Relaxed structures: PdSn2 with Pb on 8 of 16 Sn sites

The cell and atoms relaxed within their starting symmetry. The learned potential PET-MAD chose the sites of any additives.

The crystal (Pb8Pd8Sn8), relaxed in r2SCAN:
{"group": "Iba2", "cell": {"a": 6.649, "b": 25.174, "c": 6.647}, "sites": [["Pb", "8c", 0.0093, 0.2491, 0.4945], ["Pb", "8c", 0.0958, 0.1227, 0.0987], ["Pd", "8c", 0.2366, 0.3228, 0.2454], ["Pd", "8c", 0.2426, 0.4385, 0.2464], ["Sn", "4a", 0, 0, 0.495], ["Sn", "4b", 0, 0.5, 0.4964], ["Sn", "8c", 0.0819, 0.3782, 0.9193]]}
